Relaxed structures: Pm-3m NiAl(111) on R-3c LaAlO3(0001)

7 cells of NiAl(111) on 4 of LaAlO3(0001), with [12-3] along [11-20]; the film is strained by +0.1% and +0.1% in the plane and +0.2% along its normal. The learned potential PET-MAD placed the film on the substrate, for up to three pairs of terminations. DFT then relaxed up to 6 Å on each side of the interface, with the rest of the substrate held and the rest of the film rigid, and the same atoms of each slab alone.

The interface (85 Al, 36 La, 49 Ni and 108 O atoms), relaxed in r2SCAN+rVV10:
278
Lattice="-10.6992 0 0 5.3496 -9.2658 0 0 0 46.08" pbc="T T F"
O -0.601 -6.666 7.066
O -3.276 -2.033 7.066
La -2.653 -7.562 7.327
La -5.327 -2.929 7.327
O -3.919 -5.575 7.491
O -6.594 -0.942 7.491
O -6.629 -4.9 7.63
O -9.304 -0.268 7.63
Al -5.383 -5.928 8.507
Al -8.057 -1.295 8.507
Al -0.035 -6.225 8.605
Al -2.71 -1.592 8.605
O 0.151 -4.668 9.403
O -2.523 -0.035 9.403
O -4.107 -7.168 9.465
O 1.235 -7.094 9.46
O -6.658 -6.849 9.49
O -1.473 -6.817 9.527
La -7.983 -4.638 9.484
O -6.782 -2.535 9.465
O -1.44 -2.462 9.46
O -9.333 -2.216 9.49
O -4.148 -2.184 9.527
La -10.658 -0.005 9.484
La -2.711 -4.639 9.571
La -5.385 -0.006 9.571
O -5.099 -4.645 9.739
O -7.773 -0.012 9.739
Al 2.697 -7.733 10.458
Al 0.022 -3.1 10.458
Al -2.703 -7.703 10.65
Al -5.378 -3.07 10.65
O 1.406 -8.623 11.642
O 2.552 -6.178 11.643
O -1.269 -3.99 11.642
O -0.123 -1.545 11.643
O -3.957 -8.585 11.728
O 4.046 -8.4 11.683
La -5.396 -6.215 11.7
O -2.881 -6.119 11.653
La 0.041 -6.147 11.742
O -6.632 -3.952 11.728
O 1.371 -3.767 11.683
La -8.071 -1.582 11.7
O -5.556 -1.486 11.653
La -2.634 -1.514 11.742
O -1.255 -8.259 11.755
O -3.93 -3.626 11.755
Al 5.349 -9.264 12.764
Al -0.013 -9.248 12.773
Al -2.688 -4.616 12.773
Al 2.674 -4.631 12.764
O -5.199 -7.721 13.862
La -2.675 -7.721 13.862
O 0.151 -7.721 13.862
La 2.675 -7.721 13.862
O -6.762 -5.535 13.862
O -1.413 -5.535 13.862
O -4.087 -5.275 13.862
O 1.262 -5.275 13.862
O -7.874 -3.089 13.862
La -5.35 -3.089 13.862
O -2.524 -3.089 13.862
La 0 -3.089 13.862
O -9.437 -0.902 13.862
O -4.087 -0.902 13.862
O -6.762 -0.642 13.862
O -1.413 -0.642 13.862
Al -5.35 -6.177 14.951
Al 0 -6.177 14.951
Al -8.024 -1.544 14.951
Al -2.675 -1.544 14.951
O -1.262 -7.08 16.04
O 4.087 -7.08 16.04
O -3.937 -6.819 16.04
O 1.413 -6.819 16.04
O -5.5 -4.633 16.04
La -2.675 -4.633 16.04
O -0.15 -4.633 16.04
La 2.675 -4.633 16.04
O -3.937 -2.447 16.04
O 1.413 -2.447 16.04
O -6.612 -2.186 16.04
O -1.262 -2.186 16.04
O -8.175 0 16.04
La -5.35 0 16.04
O -2.825 0 16.04
La 0 0 16.04
Al -2.675 -7.721 17.129
Al 2.675 -7.721 17.129
Al -5.35 -3.089 17.129
Al 0 -3.089 17.129
O -1.413 -8.624 18.218
O 3.937 -8.624 18.218
O -4.087 -8.363 18.218
O 1.262 -8.363 18.218
La -5.35 -6.177 18.218
O -2.524 -6.177 18.218
La 0 -6.177 18.218
O 2.825 -6.177 18.218
O -4.087 -3.991 18.218
O 1.262 -3.991 18.218
O -6.762 -3.73 18.218
O -1.413 -3.73 18.218
La -8.024 -1.544 18.218
O -5.199 -1.544 18.218
La -2.675 -1.544 18.218
O 0.151 -1.544 18.218
Al -2.675 -4.633 19.306
Al 2.675 -4.633 19.306
Al -5.35 0 19.306
Al 0 0 19.306
O -5.5 -7.721 20.395
La -2.675 -7.721 20.395
O -0.15 -7.721 20.395
La 2.675 -7.721 20.395
O -3.937 -5.535 20.395
O 1.413 -5.535 20.395
O -6.612 -5.275 20.395
O -1.262 -5.275 20.395
O -8.175 -3.089 20.395
La -5.35 -3.089 20.395
O -2.825 -3.089 20.395
La 0 -3.089 20.395
O -6.612 -0.902 20.395
O -1.262 -0.902 20.395
O -9.287 -0.642 20.395
O -3.937 -0.642 20.395
Al -5.351 -6.181 21.49
Al 0.01 -6.189 21.503
Al -2.66 -1.558 21.512
Al -8.021 -1.532 21.476
La -8.005 -4.602 22.541
La -2.682 -4.628 22.489
O -1.387 -2.526 22.508
O -6.721 -2.413 22.529
La -5.333 -9.262 22.574
O -2.546 -9.248 22.563
O 1.254 -7.158 22.578
O -4.071 -7.027 22.599
O -1.418 -6.794 22.62
O 3.942 -6.846 22.555
O -5.234 -4.638 22.587
O 0.232 -4.648 22.589
O -9.405 -2.188 22.601
O -4.058 -2.22 22.593
La -5.36 -0.037 22.585
O -2.497 -0.051 22.66
Al 2.7 -7.737 23.652
Al -5.367 -3.068 23.727
Al 0.005 -3.09 23.686
Al -2.704 -7.726 23.768
O 2.478 -6.154 24.639
O -0.353 -1.537 24.645
O -4.042 -8.639 24.686
O -1.268 -8.427 24.724
La -0.014 -6.238 24.732
La -5.346 -6.111 24.716
O -1.224 -4.087 24.691
O -6.732 -3.933 24.673
O -3.962 -3.782 24.727
La -7.937 -1.529 24.669
O -5.452 -1.466 24.708
O 4.149 -8.223 24.829
O 1.457 -8.668 24.865
O -2.842 -6.187 24.892
O 1.426 -3.611 24.868
La -2.775 -1.563 24.854
Al -2.666 -4.591 25.572
Al 2.65 -4.696 25.731
Al 0.033 -0.161 25.736
Al -0.106 -9.159 25.915
O -9.331 -1.165 26.591
La 2.645 -7.574 26.785
O 0.178 -7.545 26.845
O -6.754 -5.52 26.759
O 1.215 -5.254 26.834
O -1.417 -0.474 26.874
O -2.344 -3.695 26.992
La 0.102 -3.155 27.236
Al -8.223 -0.925 27.982
Al 0.317 -6.399 28.307
Al -5.606 -1.38 28.325
Al -6.497 -5.179 28.514
Al -3.637 -7.774 28.603
Al -2.795 -3.987 28.68
Al -1.692 -0.411 28.672
Ni -7.354 -2.928 29.342
Ni -1.39 -8.556 29.431
Ni 2.594 -7.096 29.517
Ni -4.314 -5.701 29.525
Ni -0.52 -4.54 29.624
Ni -3.484 -1.762 29.554
Ni -10.23 -0.49 29.595
Al 1.048 -8.821 30.021
Al -5.831 -7.553 30.093
Al -2.006 -6.273 30.095
Al 1.861 -4.82 30.053
Al -5.081 -3.503 30.101
Al -1.178 -2.312 30.261
Al -8.102 -0.926 30.482
Ni 0.322 -6.67 30.933
Ni -5.762 -1.315 30.944
Ni -6.583 -5.321 30.978
Ni 1.066 -2.739 31.002
Ni -3.553 -7.938 31.102
Ni -2.775 -4.035 31.091
Ni -2.015 -0.016 31.056
Al -7.322 -3.114 31.843
Al -1.224 -8.399 31.858
Al 2.594 -7.08 31.898
Al -4.315 -5.768 31.902
Al -0.453 -4.466 31.948
Al -3.513 -1.801 31.906
Al -10.41 -0.492 31.935
Ni 1.048 -8.846 32.59
Ni -1.99 -6.216 32.632
Ni 1.859 -4.875 32.606
Ni -5.053 -3.56 32.634
Ni -5.825 -7.553 32.66
Ni -1.234 -2.243 32.708
Ni -8.09 -0.909 32.801
Al -3.525 -7.964 33.538
Al 0.309 -6.657 33.501
Al -6.581 -5.326 33.511
Al -2.765 -4.013 33.542
Al 1.073 -2.701 33.514
Al -5.795 -1.357 33.502
Al -2.007 -0.033 33.531
Ni -1.227 -8.425 34.342
Ni 2.595 -7.101 34.342
Ni -4.283 -5.778 34.342
Ni -0.462 -4.454 34.342
Ni -7.34 -3.13 34.342
Ni -3.519 -1.806 34.342
Ni -10.397 -0.483 34.342
Al 1.064 -8.866 35.193
Al -5.814 -7.543 35.193
Al -1.993 -6.219 35.193
Al 1.828 -4.895 35.193
Al -5.05 -3.572 35.193
Al -1.229 -2.248 35.193
Al -8.107 -0.924 35.193
Ni -3.523 -7.985 35.987
Ni 0.298 -6.662 35.987
Ni -6.58 -5.338 35.987
Ni -2.759 -4.014 35.987
Ni 1.063 -2.691 35.987
Ni -5.816 -1.367 35.987
Ni -1.994 -0.043 35.987
Al -1.23 -8.425 36.777
Al 2.591 -7.101 36.777
Al -4.287 -5.778 36.777
Al -0.465 -4.454 36.777
Al -7.343 -3.131 36.777
Al -3.522 -1.807 36.777
Al -10.4 -0.483 36.777
Ni 1.064 -8.866 37.688
Ni -5.814 -7.542 37.688
Ni -1.993 -6.219 37.688
Ni 1.828 -4.895 37.688
Ni -5.05 -3.571 37.688
Ni -1.229 -2.248 37.688
Ni -8.107 -0.924 37.688
Al -3.522 -7.983 38.522
Al 0.299 -6.659 38.522
Al -6.579 -5.335 38.522
Al -2.758 -4.012 38.522
Al 1.063 -2.688 38.522
Al -5.815 -1.364 38.522
Al -1.994 -0.041 38.522
Ni -1.228 -8.425 39.036
Ni 2.593 -7.101 39.036
Ni -4.285 -5.777 39.036
Ni -0.464 -4.454 39.036
Ni -7.342 -3.13 39.036
Ni -3.521 -1.806 39.036
Ni -10.399 -0.483 39.036

The strained slab of Pm-3m NiAl(111) alone (49 Al and 49 Ni atoms), relaxed in r2SCAN+rVV10:
98
Lattice="-10.6992 0 0 5.3496 -9.2658 0 0 0 24" pbc="T T F"
Al -3.486 -7.969 6.805
Al 0.335 -6.645 6.804
Al -6.543 -5.321 6.805
Al -2.722 -3.998 6.805
Al 1.099 -2.674 6.805
Al -5.779 -1.351 6.804
Al -1.958 -0.027 6.805
Ni -1.195 -8.409 7.638
Ni 2.626 -7.085 7.638
Ni -4.252 -5.761 7.638
Ni -0.431 -4.438 7.638
Ni -7.309 -3.114 7.638
Ni -3.488 -1.79 7.638
Ni -10.366 -0.467 7.638
Al 1.096 -8.85 8.29
Al -5.782 -7.526 8.29
Al -1.961 -6.202 8.29
Al 1.86 -4.879 8.29
Al -5.018 -3.555 8.29
Al -1.197 -2.232 8.29
Al -8.075 -0.908 8.29
Ni -3.489 -7.964 9.223
Ni 0.332 -6.64 9.223
Ni -6.546 -5.316 9.223
Ni -2.725 -3.993 9.223
Ni 1.096 -2.669 9.223
Ni -5.782 -1.345 9.223
Ni -1.961 -0.022 9.223
Al -1.197 -8.41 10.04
Al 2.624 -7.086 10.04
Al -4.254 -5.762 10.04
Al -0.432 -4.439 10.04
Al -7.31 -3.115 10.04
Al -3.489 -1.791 10.04
Al -10.367 -0.468 10.04
Ni 1.095 -8.849 10.827
Ni -5.783 -7.525 10.827
Ni -1.961 -6.202 10.827
Ni 1.86 -4.878 10.827
Ni -5.018 -3.554 10.827
Ni -1.197 -2.231 10.828
Ni -8.075 -0.907 10.827
Al -3.488 -7.97 11.684
Al 0.333 -6.646 11.684
Al -6.545 -5.322 11.684
Al -2.724 -3.999 11.684
Al 1.098 -2.675 11.684
Al -5.781 -1.351 11.684
Al -1.959 -0.028 11.683
Ni -1.193 -8.417 12.494
Ni 2.628 -7.094 12.494
Ni -4.25 -5.77 12.494
Ni -0.429 -4.446 12.494
Ni -7.307 -3.123 12.494
Ni -3.485 -1.799 12.494
Ni -10.364 -0.475 12.494
Al 1.098 -8.859 13.346
Al -5.78 -7.535 13.346
Al -1.959 -6.212 13.346
Al 1.862 -4.888 13.346
Al -5.016 -3.564 13.346
Al -1.195 -2.24 13.346
Al -8.073 -0.917 13.346
Ni -3.489 -7.978 14.14
Ni 0.332 -6.654 14.14
Ni -6.546 -5.331 14.14
Ni -2.725 -4.007 14.14
Ni 1.096 -2.683 14.14
Ni -5.782 -1.36 14.14
Ni -1.961 -0.036 14.14
Al -1.196 -8.418 14.93
Al 2.625 -7.094 14.93
Al -4.253 -5.77 14.93
Al -0.432 -4.447 14.93
Al -7.31 -3.123 14.93
Al -3.489 -1.799 14.93
Al -10.367 -0.476 14.93
Ni 1.098 -8.858 15.84
Ni -5.78 -7.535 15.84
Ni -1.959 -6.211 15.84
Ni 1.862 -4.887 15.84
Ni -5.016 -3.564 15.84
Ni -1.195 -2.24 15.84
Ni -8.073 -0.916 15.84
Al -3.488 -7.975 16.674
Al 0.333 -6.651 16.674
Al -6.545 -5.328 16.674
Al -2.724 -4.004 16.674
Al 1.097 -2.68 16.674
Al -5.781 -1.357 16.674
Al -1.96 -0.033 16.674
Ni -1.195 -8.417 17.189
Ni 2.627 -7.093 17.189
Ni -4.251 -5.77 17.189
Ni -0.43 -4.446 17.189
Ni -7.308 -3.122 17.189
Ni -3.487 -1.799 17.189
Ni -10.365 -0.475 17.189

The interface (85 Al, 36 La, 49 Ni and 108 O atoms), relaxed in r2SCAN+rVV10:
278
Lattice="-10.6992 0 0 5.3496 -9.2658 0 0 0 46.08" pbc="T T F"
O -0.601 -6.666 7.037
O -3.276 -2.033 7.037
La -2.653 -7.562 7.298
La -5.327 -2.929 7.298
O -3.919 -5.575 7.461
O -6.594 -0.942 7.461
O -6.629 -4.9 7.6
O -9.304 -0.268 7.6
Al -5.383 -5.928 8.478
Al -8.057 -1.295 8.478
Al -0.035 -6.225 8.575
Al -2.71 -1.592 8.575
O -4.107 -7.168 9.436
O 1.235 -7.094 9.431
O 0.151 -4.668 9.374
O -6.782 -2.535 9.436
O -1.44 -2.462 9.431
O -2.523 -0.035 9.374
O -6.658 -6.849 9.461
O -1.473 -6.817 9.498
La -7.983 -4.638 9.455
La -2.711 -4.639 9.541
O -9.333 -2.216 9.461
O -4.148 -2.184 9.498
La -10.658 -0.005 9.455
La -5.385 -0.006 9.541
O -5.099 -4.645 9.71
O -7.773 -0.012 9.71
Al 2.697 -7.733 10.429
Al 0.022 -3.1 10.429
Al -2.703 -7.703 10.621
Al -5.378 -3.07 10.621
O 1.406 -8.623 11.613
O 2.552 -6.178 11.614
O -2.881 -6.119 11.623
O -1.269 -3.99 11.613
O -5.556 -1.486 11.623
O -0.123 -1.545 11.614
O -3.957 -8.585 11.698
O 4.046 -8.4 11.653
O -1.255 -8.259 11.726
La -5.396 -6.215 11.671
La 0.041 -6.147 11.712
O -6.632 -3.952 11.698
O 1.371 -3.767 11.653
O -3.93 -3.626 11.726
La -8.071 -1.582 11.671
La -2.634 -1.514 11.712
Al 5.349 -9.264 12.735
Al -0.013 -9.248 12.744
Al -2.688 -4.616 12.744
Al 2.674 -4.631 12.735
O -5.199 -7.721 13.833
La -2.675 -7.721 13.833
O 0.151 -7.721 13.833
La 2.675 -7.721 13.833
O -6.762 -5.535 13.833
O -1.413 -5.535 13.833
O -4.087 -5.275 13.833
O 1.262 -5.275 13.833
O -7.874 -3.089 13.833
La -5.35 -3.089 13.833
O -2.524 -3.089 13.833
La 0 -3.089 13.833
O -9.437 -0.902 13.833
O -4.087 -0.902 13.833
O -6.762 -0.642 13.833
O -1.413 -0.642 13.833
Al -5.35 -6.177 14.922
Al 0 -6.177 14.922
Al -8.024 -1.544 14.922
Al -2.675 -1.544 14.922
O -1.262 -7.08 16.011
O 4.087 -7.08 16.011
O -3.937 -6.819 16.011
O 1.413 -6.819 16.011
O -5.5 -4.633 16.011
La -2.675 -4.633 16.011
O -0.15 -4.633 16.011
La 2.675 -4.633 16.011
O -3.937 -2.447 16.011
O 1.413 -2.447 16.011
O -6.612 -2.186 16.011
O -1.262 -2.186 16.011
O -8.175 0 16.011
La -5.35 0 16.011
O -2.825 0 16.011
La 0 0 16.011
Al -2.675 -7.721 17.1
Al 2.675 -7.721 17.1
Al -5.35 -3.089 17.1
Al 0 -3.089 17.1
O -1.413 -8.624 18.189
O 3.937 -8.624 18.189
O -4.087 -8.363 18.189
O 1.262 -8.363 18.189
La -5.35 -6.177 18.189
O -2.524 -6.177 18.189
La 0 -6.177 18.189
O 2.825 -6.177 18.189
O -4.087 -3.991 18.189
O 1.262 -3.991 18.189
O -6.762 -3.73 18.189
O -1.413 -3.73 18.189
La -8.024 -1.544 18.189
O -5.199 -1.544 18.189
La -2.675 -1.544 18.189
O 0.151 -1.544 18.189
Al -2.675 -4.633 19.277
Al 2.675 -4.633 19.277
Al -5.35 0 19.277
Al 0 0 19.277
O -5.5 -7.721 20.366
La -2.675 -7.721 20.366
O -0.15 -7.721 20.366
La 2.675 -7.721 20.366
O -3.937 -5.535 20.366
O 1.413 -5.535 20.366
O -6.612 -5.275 20.366
O -1.262 -5.275 20.366
O -8.175 -3.089 20.366
La -5.35 -3.089 20.366
O -2.825 -3.089 20.366
La 0 -3.089 20.366
O -6.612 -0.902 20.366
O -1.262 -0.902 20.366
O -9.287 -0.642 20.366
O -3.937 -0.642 20.366
Al -5.356 -6.182 21.465
Al 0.013 -6.188 21.462
Al -2.659 -1.558 21.483
Al -8.026 -1.53 21.475
O 1.255 -7.166 22.522
O 3.955 -6.87 22.517
La -2.718 -4.654 22.476
La -7.976 -4.592 22.511
O -5.272 -4.618 22.525
O -1.409 -2.551 22.479
O -6.71 -2.36 22.538
O -9.414 -2.204 22.541
La -5.375 -0.031 22.503
La -5.317 -9.24 22.554
O -2.545 -9.239 22.575
O -4.063 -7.016 22.591
O -1.42 -6.806 22.605
O 0.232 -4.675 22.561
O -4.08 -2.184 22.587
O -2.48 -0.047 22.612
Al 2.713 -7.743 23.608
Al 0.013 -3.106 23.583
Al -5.384 -3.062 23.702
Al -2.71 -7.72 23.779
O 2.523 -6.159 24.55
O -1.238 -4.125 24.634
O -6.753 -3.902 24.63
O -3.988 -3.842 24.62
O -0.306 -1.564 24.556
O -4.024 -8.651 24.708
La 0.014 -6.212 24.654
La -5.371 -6.082 24.747
O 1.461 -8.604 24.796
O -1.241 -8.391 24.77
O 4.152 -8.276 24.826
O 1.427 -3.648 24.785
La -2.704 -1.601 24.82
La -7.991 -1.526 24.805
O -5.425 -1.503 24.844
O -2.853 -6.181 24.914
Al -2.714 -4.558 25.588
Al 0.015 -9.214 25.697
Al 2.658 -4.743 25.69
Al 0.045 -0.214 25.734
O 1.163 -5.426 26.649
O -9.415 -1.24 26.613
O -6.723 -5.482 26.687
O -2.465 -3.243 26.693
La 2.746 -7.597 26.81
La -0.073 -3.207 26.814
O -1.313 -0.642 26.876
O 0.469 -8.625 27.266
Ni -6.572 -4.365 28.392
Ni -5.904 -0.506 28.512
Ni 0.474 -5.582 28.551
Ni -2.72 -2.94 28.585
Ni -9.385 -1.544 28.589
Ni -3.424 -6.816 28.681
Al -1.211 -0.99 28.783
Ni 3.264 -8.071 29.05
Al 0.856 -7.923 29.142
Al -2.677 -9.003 29.241
Al -1.841 -5.12 29.221
Al -5.003 -2.577 29.166
Al -5.709 -6.435 29.256
Al 1.961 -3.8 29.299
Ni -0.366 -3.251 29.945
Ni -5.036 -8.653 30.04
Ni -7.232 -2.029 30.028
Ni -1.195 -7.289 30.133
Ni -4.192 -4.702 30.055
Ni -3.425 -0.722 30.083
Ni 2.623 -6.02 30.155
Al -6.497 -4.256 30.844
Al 0.352 -5.525 30.899
Al -2.666 -2.919 30.891
Al -9.556 -1.571 30.9
Al -5.751 -0.288 30.898
Al -3.475 -6.884 30.973
Al 3.433 -8.241 31.195
Ni -2.69 -9.08 31.744
Ni 1.094 -7.778 31.709
Ni -1.934 -5.122 31.75
Ni 1.922 -3.8 31.739
Ni -4.978 -2.482 31.703
Ni -1.134 -1.182 31.706
Ni -5.746 -6.43 31.755
Al -4.219 -4.669 32.545
Al -0.387 -3.356 32.527
Al -7.263 -2.033 32.537
Al -4.975 -8.661 32.565
Al -1.17 -7.322 32.573
Al 2.646 -5.995 32.581
Al -3.461 -0.726 32.565
Ni -6.501 -4.236 33.347
Ni -2.681 -2.926 33.343
Ni -3.476 -6.891 33.405
Ni 0.354 -5.562 33.361
Ni -9.562 -1.604 33.351
Ni -5.75 -0.268 33.366
Ni 3.417 -8.21 33.492
Al -2.694 -9.085 34.206
Al 1.127 -7.761 34.206
Al -5.751 -6.438 34.206
Al -1.929 -5.114 34.206
Al 1.892 -3.79 34.206
Al -4.986 -2.467 34.206
Al -1.165 -1.143 34.206
Ni -4.986 -8.644 35.044
Ni -1.164 -7.321 35.044
Ni 2.657 -5.997 35.044
Ni -4.221 -4.673 35.044
Ni -0.4 -3.349 35.044
Ni -7.278 -2.026 35.044
Ni -3.457 -0.702 35.044
Al 3.42 -8.202 35.856
Al -3.458 -6.878 35.856
Al 0.363 -5.555 35.856
Al -6.515 -4.231 35.856
Al -2.694 -2.908 35.856
Al -9.572 -1.584 35.856
Al -5.751 -0.26 35.856
Ni -2.694 -9.087 36.652
Ni 1.127 -7.764 36.652
Ni -5.751 -6.44 36.652
Ni -1.93 -5.116 36.652
Ni 1.891 -3.793 36.652
Ni -4.987 -2.469 36.652
Ni -1.166 -1.145 36.652
Al -4.988 -8.645 37.585
Al -1.167 -7.321 37.585
Al 2.654 -5.998 37.585
Al -4.224 -4.674 37.585
Al -0.403 -3.35 37.585
Al -7.281 -2.027 37.585
Al -3.46 -0.703 37.585
Ni 3.418 -8.202 38.277
Ni -3.46 -6.878 38.277
Ni 0.361 -5.554 38.277
Ni -6.517 -4.231 38.277
Ni -2.696 -2.907 38.277
Ni -9.574 -1.583 38.277
Ni -5.753 -0.26 38.277
Al -2.697 -9.086 39.084
Al 1.124 -7.763 39.084
Al -5.754 -6.439 39.084
Al -1.933 -5.115 39.084
Al 1.888 -3.792 39.084
Al -4.99 -2.468 39.084
Al -1.168 -1.144 39.084

The strained slab of Pm-3m NiAl(111) alone (49 Al and 49 Ni atoms), relaxed in r2SCAN+rVV10:
98
Lattice="-10.6992 0 0 5.3496 -9.2658 0 0 0 24" pbc="T T F"
Ni 3.449 -8.231 6.811
Ni -3.428 -6.908 6.811
Ni 0.392 -5.584 6.811
Ni -6.486 -4.261 6.811
Ni -2.664 -2.937 6.811
Ni -9.543 -1.613 6.811
Ni -5.721 -0.29 6.811
Al -2.666 -9.114 7.317
Al 1.155 -7.79 7.317
Al -5.722 -6.467 7.317
Al -1.902 -5.143 7.317
Al 1.919 -3.82 7.317
Al -4.959 -2.496 7.317
Al -1.138 -1.172 7.317
Ni -4.959 -8.674 8.14
Ni -1.138 -7.35 8.139
Ni 2.683 -6.027 8.139
Ni -4.195 -4.703 8.14
Ni -0.374 -3.379 8.14
Ni -7.252 -2.056 8.139
Ni -3.43 -0.732 8.14
Al 3.447 -8.231 9.068
Al -3.431 -6.907 9.068
Al 0.39 -5.583 9.068
Al -6.488 -4.26 9.068
Al -2.667 -2.936 9.068
Al -9.545 -1.612 9.068
Al -5.724 -0.289 9.068
Ni -2.666 -9.112 9.84
Ni 1.155 -7.789 9.84
Ni -5.723 -6.465 9.84
Ni -1.902 -5.141 9.84
Ni 1.919 -3.818 9.84
Ni -4.959 -2.494 9.84
Ni -1.137 -1.17 9.84
Al -4.959 -8.671 10.658
Al -1.138 -7.347 10.658
Al 2.683 -6.023 10.658
Al -4.195 -4.7 10.658
Al -0.374 -3.376 10.658
Al -7.252 -2.052 10.658
Al -3.43 -0.729 10.658
Ni 3.446 -8.234 11.491
Ni -3.432 -6.91 11.491
Ni 0.389 -5.587 11.491
Ni -6.489 -4.263 11.491
Ni -2.668 -2.939 11.491
Ni -9.546 -1.616 11.491
Ni -5.725 -0.292 11.491
Al -2.668 -9.108 12.31
Al 1.153 -7.785 12.31
Al -5.725 -6.461 12.31
Al -1.904 -5.137 12.31
Al 1.917 -3.814 12.31
Al -4.961 -2.49 12.31
Al -1.14 -1.166 12.31
Ni -4.96 -8.668 13.148
Ni -1.139 -7.344 13.148
Ni 2.682 -6.02 13.148
Ni -4.196 -4.696 13.148
Ni -0.375 -3.373 13.148
Ni -7.253 -2.049 13.148
Ni -3.432 -0.726 13.148
Al 3.445 -8.226 13.961
Al -3.433 -6.902 13.961
Al 0.388 -5.578 13.961
Al -6.49 -4.255 13.961
Al -2.669 -2.931 13.961
Al -9.547 -1.607 13.961
Al -5.726 -0.284 13.961
Ni -2.669 -9.111 14.756
Ni 1.152 -7.787 14.756
Ni -5.726 -6.463 14.756
Ni -1.905 -5.14 14.756
Ni 1.916 -3.816 14.756
Ni -4.962 -2.492 14.756
Ni -1.141 -1.169 14.756
Al -4.963 -8.669 15.69
Al -1.142 -7.345 15.69
Al 2.679 -6.021 15.69
Al -4.199 -4.698 15.69
Al -0.378 -3.374 15.69
Al -7.256 -2.05 15.69
Al -3.434 -0.726 15.69
Ni 3.443 -8.225 16.382
Ni -3.435 -6.901 16.382
Ni 0.386 -5.578 16.382
Ni -6.492 -4.254 16.382
Ni -2.671 -2.93 16.382
Ni -9.549 -1.607 16.382
Ni -5.727 -0.283 16.382
Al -2.672 -9.11 17.189
Al 1.15 -7.786 17.189
Al -5.728 -6.462 17.189
Al -1.907 -5.139 17.189
Al 1.914 -3.815 17.189
Al -4.964 -2.491 17.189
Al -1.143 -1.168 17.189
